Relaxed structures from a DFT study of a free-standing (101) film of 8 cation layers cut from polar orthorhombic (Pca21) ZrO2; polar axis c, with 3 × (O replaced by NH) on each face per 37 Å² cell, faces named by its polarization as cut

They can include metastable forms, forms that only their symmetry keeps from distorting, and reference structures, such as a clean host or a free molecule. Many lattices were held, and may come from another functional. Learned potentials proposed many of the starting structures, and made any amorphous part.

A film (6 H, 6 N, 26 O and 16 Zr atoms), relaxed in r2SCAN+rVV10:
54
Lattice="5.0622 0 0 0 7.3253 0 0 0 30.6" pbc="T T F"
H 1.592 5.817 6.987
H 2.992 5.779 7.817
N 1.978 5.797 7.933
H 3.092 2.137 8.036
N 2.275 2.106 8.642
O 4.903 2.225 8.838
Zr 1.07 0.331 9.125
Zr 0.979 3.941 9.126
O 4.816 5.732 9.113
Zr 3.539 2.094 10.444
O 2.438 4.201 10.461
N 2.369 0.1 10.634
O 4.882 0.503 10.784
O 4.972 3.745 10.938
Zr 3.813 5.833 10.9
O 2.667 2.314 12.323
O 0.129 5.883 12.411
Zr 1.295 0.297 12.524
Zr 1.263 3.894 12.628
O 2.627 5.561 12.722
O 0.238 1.994 12.952
O 2.559 0.412 14.155
O 5.06 4.112 14.261
Zr 3.807 2.072 14.358
Zr 3.806 5.727 14.426
O 2.506 3.698 14.534
O 5.056 0.031 14.569
O 2.533 5.895 16.022
O 5.035 2.22 16.054
Zr 1.271 0.185 16.162
Zr 1.276 3.842 16.229
O 2.527 1.799 16.33
O 0.034 5.503 16.436
O 2.779 3.925 17.624
O 0.074 0.354 17.852
Zr 3.792 2.03 17.961
Zr 3.825 5.633 18.067
O 2.639 0.04 18.204
O 0.143 3.589 18.259
Zr 1.234 0.083 19.692
O 2.475 2.233 19.689
O 2.379 5.359 19.816
N 4.912 5.841 19.94
O 4.986 1.688 20.142
Zr 0.997 3.808 20.136
O 2.277 0.166 21.463
Zr 3.474 1.952 21.481
Zr 3.57 5.58 21.458
O 4.698 3.792 21.625
N 2.288 3.69 22.045
N 4.497 0.103 22.66
H 1.512 3.684 22.703
H 0.451 0.124 22.756
H 4.127 0.081 23.613

A film (6 H, 6 N, 26 O and 16 Zr atoms), relaxed in r2SCAN+rVV10:
54
Lattice="5.0622 0 0 0 7.3253 0 0 0 30.7" pbc="T T F"
H 1.544 6.01 6.975
H 2.968 5.923 7.755
H 4.066 2.243 7.911
N 1.959 5.942 7.908
N 4.823 2.258 8.591
O 2.188 2.167 8.946
Zr 0.997 4.014 9.102
Zr 1.028 0.423 9.175
O 4.876 5.834 9.194
O 2.653 4.306 10.209
Zr 3.537 2.209 10.474
N 2.372 0.215 10.709
O 4.911 0.624 10.881
O 0.144 3.612 10.924
Zr 3.698 5.956 10.86
O 2.842 2.72 12.383
O 5.029 5.817 12.408
Zr 1.221 0.196 12.596
O 2.463 5.587 12.663
Zr 1.166 3.917 12.761
O 0.397 1.977 13.22
O 2.962 0.459 13.789
Zr 3.722 5.814 14.322
Zr 3.703 2.256 14.368
O 4.983 4.135 14.461
O 2.442 3.92 14.649
O 0.432 6.953 14.595
O 4.974 2.018 16.052
O 2.964 6.31 16.107
O 2.452 1.803 16.243
Zr 1.172 3.681 16.334
Zr 1.19 0.124 16.381
O 0.432 5.48 16.916
O 2.928 3.962 17.484
Zr 3.698 2.021 17.942
O 4.995 0.352 18.039
Zr 3.752 5.741 18.106
O 2.498 0.12 18.293
O 0.311 3.219 18.319
O 2.674 2.325 19.779
O 2.38 5.314 19.821
Zr 1.168 7.307 19.842
N 4.904 5.724 19.993
Zr 1.003 3.73 20.23
O 0.12 1.633 20.492
O 2.342 0.104 21.51
Zr 3.559 5.517 21.525
Zr 3.526 1.924 21.6
O 4.717 3.771 21.755
N 2.291 3.683 22.11
H 1.535 3.698 22.791
N 4.49 7.324 22.791
H 0.437 0.018 22.943
H 4.077 7.254 23.725
